Relaxed crystal structures

Mg6InGa3 (P21/m), relaxed in r2SCAN:
{"group": "P2_1/m", "cell": {"a": 9.473, "b": 4.368, "c": 9.691, "beta": 92.03}, "sites": [["Mg", "2e", 0.0328, 0.25, 0.3965], ["Mg", "2e", 0.2303, 0.25, 0.9802], ["Mg", "2e", 0.3412, 0.25, 0.2943], ["Mg", "2e", 0.4451, 0.25, 0.5957], ["Mg", "2e", 0.6702, 0.25, 0.2171], ["Mg", "2e", 0.8739, 0.25, 0.8063], ["In", "2e", 0.5554, 0.25, 0.9004], ["Ga", "2e", 0.1568, 0.25, 0.6738], ["Ga", "2e", 0.7472, 0.25, 0.5178], ["Ga", "2e", 0.9548, 0.25, 0.0998]]}

Pd6Au3In (P21/m), relaxed in r2SCAN:
{"group": "P2_1/m", "cell": {"a": 8.665, "b": 4.112, "c": 9.077, "beta": 93.6}, "sites": [["Pd", "2e", 0.0476, 0.25, 0.3999], ["Pd", "2e", 0.261, 0.25, 0.0018], ["Pd", "2e", 0.3443, 0.25, 0.305], ["Pd", "2e", 0.4514, 0.25, 0.5977], ["Pd", "2e", 0.6394, 0.25, 0.1916], ["Pd", "2e", 0.8551, 0.25, 0.7988], ["Au", "2e", 0.1553, 0.25, 0.7007], ["Au", "2e", 0.7495, 0.25, 0.5006], ["Au", "2e", 0.9472, 0.25, 0.0988], ["In", "2e", 0.5611, 0.25, 0.8815]]}

Cu3InO6 (Cmmm), relaxed in r2SCAN:
{"group": "Cmmm", "cell": {"a": 6.859, "b": 9.628, "c": 3.141}, "sites": [["Cu", "2a", 0, 0, 0], ["Cu", "4f", 0.25, 0.25, 0.5], ["In", "2b", 0.5, 0, 0], ["O", "4j", 0, 0.3475, 0.5], ["O", "8p", 0.1938, 0.1276, 0]]}

Li3Ag6In (P21/m), relaxed in r2SCAN:
{"group": "P2_1/m", "cell": {"a": 7.667, "b": 4.712, "c": 10.405, "beta": 114.73}, "sites": [["Li", "2e", 0.0268, 0.25, 0.4222], ["Li", "2e", 0.2402, 0.25, 1.0329], ["Li", "2e", 0.8401, 0.25, 0.8319], ["Ag", "2e", 0.1294, 0.25, 0.7365], ["Ag", "2e", 0.3247, 0.25, 0.3275], ["Ag", "2e", 0.5384, 0.25, 0.936], ["Ag", "2e", 0.6364, 0.25, 0.2301], ["Ag", "2e", 0.7422, 0.25, 0.5381], ["Ag", "2e", 0.9362, 0.25, 0.1265], ["In", "2e", 0.4288, 0.25, 0.6345]]}

Mg6Cd3In (P21/m), relaxed in r2SCAN:
{"group": "P2_1/m", "cell": {"a": 8.341, "b": 5.061, "c": 10.964, "beta": 111.4}, "sites": [["Mg", "2e", 0.0101, 0.25, 0.1683], ["Mg", "2e", 0.0069, 0.25, 0.6697], ["Mg", "2e", 0.2102, 0.25, 0.4779], ["Mg", "2e", 0.4192, 0.25, 0.2722], ["Mg", "2e", 0.6055, 0.25, 0.0686], ["Mg", "2e", 0.796, 0.25, 0.8706], ["Cd", "2e", 0.1958, 0.25, 0.9701], ["Cd", "2e", 0.3974, 0.25, 0.775], ["Cd", "2e", 0.8145, 0.25, 0.3643], ["In", "2e", 0.6148, 0.25, 0.5763]]}

Li6Cd3In (P21/m), relaxed in r2SCAN:
{"group": "P2_1/m", "cell": {"a": 8.17, "b": 4.629, "c": 9.876, "beta": 104.69}, "sites": [["Li", "2e", 0.0481, 0.25, 0.3967], ["Li", "2e", 0.2457, 0.25, 0.9971], ["Li", "2e", 0.3519, 0.25, 0.2991], ["Li", "2e", 0.4487, 0.25, 0.6005], ["Li", "2e", 0.6544, 0.25, 0.2018], ["Li", "2e", 0.8522, 0.25, 0.8041], ["Cd", "2e", 0.147, 0.25, 0.6949], ["Cd", "2e", 0.753, 0.25, 0.5011], ["Cd", "2e", 0.9503, 0.25, 0.1022], ["In", "2e", 0.5487, 0.25, 0.9024]]}

Li6Au3In (P21/m), relaxed in r2SCAN:
{"group": "P2_1/m", "cell": {"a": 7.538, "b": 4.607, "c": 9.972, "beta": 111.86}, "sites": [["Li", "2e", 0.0325, 0.25, 0.426], ["Li", "2e", 0.2126, 0.25, 0.0115], ["Li", "2e", 0.3341, 0.25, 0.3273], ["Li", "2e", 0.4293, 0.25, 0.6118], ["Li", "2e", 0.6614, 0.25, 0.2379], ["Li", "2e", 0.8566, 0.25, 0.8269], ["Au", "2e", 0.1356, 0.25, 0.7154], ["Au", "2e", 0.7343, 0.25, 0.5269], ["Au", "2e", 0.9449, 0.25, 0.1316], ["In", "2e", 0.5383, 0.25, 0.9172]]}

Li6Hg3In (P21/m), relaxed in r2SCAN:
{"group": "P2_1/m", "cell": {"a": 8.057, "b": 4.656, "c": 9.865, "beta": 106.04}, "sites": [["Li", "2e", 0.0405, 0.25, 0.4031], ["Li", "2e", 0.2361, 0.25, 0.9923], ["Li", "2e", 0.3457, 0.25, 0.2986], ["Li", "2e", 0.4411, 0.25, 0.6009], ["Li", "2e", 0.6618, 0.25, 0.2096], ["Li", "2e", 0.8589, 0.25, 0.8092], ["Hg", "2e", 0.1478, 0.25, 0.6946], ["Hg", "2e", 0.7391, 0.25, 0.5108], ["Hg", "2e", 0.9581, 0.25, 0.1103], ["In", "2e", 0.5504, 0.25, 0.9064]]}

Na6Tl3In (P21/m), relaxed in r2SCAN:
{"group": "P2_1/m", "cell": {"a": 9.222, "b": 5.394, "c": 11.818, "beta": 108.52}, "sites": [["Na", "2e", 0.0039, 0.25, 0.354], ["Na", "2e", 0.0075, 0.25, 0.841], ["Na", "2e", 0.2256, 0.25, 0.6423], ["Na", "2e", 0.4052, 0.25, 0.4358], ["Na", "2e", 0.5676, 0.25, 0.2242], ["Na", "2e", 0.7837, 0.25, 0.0215], ["Tl", "2e", 0.1902, 0.25, 0.1461], ["Tl", "2e", 0.6187, 0.25, 0.7326], ["Tl", "2e", 0.8023, 0.25, 0.5438], ["In", "2e", 0.415, 0.25, 0.9403]]}

Ag6Au3In (P21/m), relaxed in r2SCAN:
{"group": "P2_1/m", "cell": {"a": 9.262, "b": 4.127, "c": 9.319, "beta": 90.38}, "sites": [["Ag", "2e", 0.0475, 0.25, 0.4007], ["Ag", "2e", 0.2459, 0.25, -0.0028], ["Ag", "2e", 0.3428, 0.25, 0.3063], ["Ag", "2e", 0.4501, 0.25, 0.597], ["Ag", "2e", 0.6502, 0.25, 0.203], ["Ag", "2e", 0.8568, 0.25, 0.7994], ["Au", "2e", 0.1508, 0.25, 0.6974], ["Au", "2e", 0.7509, 0.25, 0.4997], ["Au", "2e", 0.9497, 0.25, 0.1016], ["In", "2e", 0.5585, 0.25, 0.8889]]}
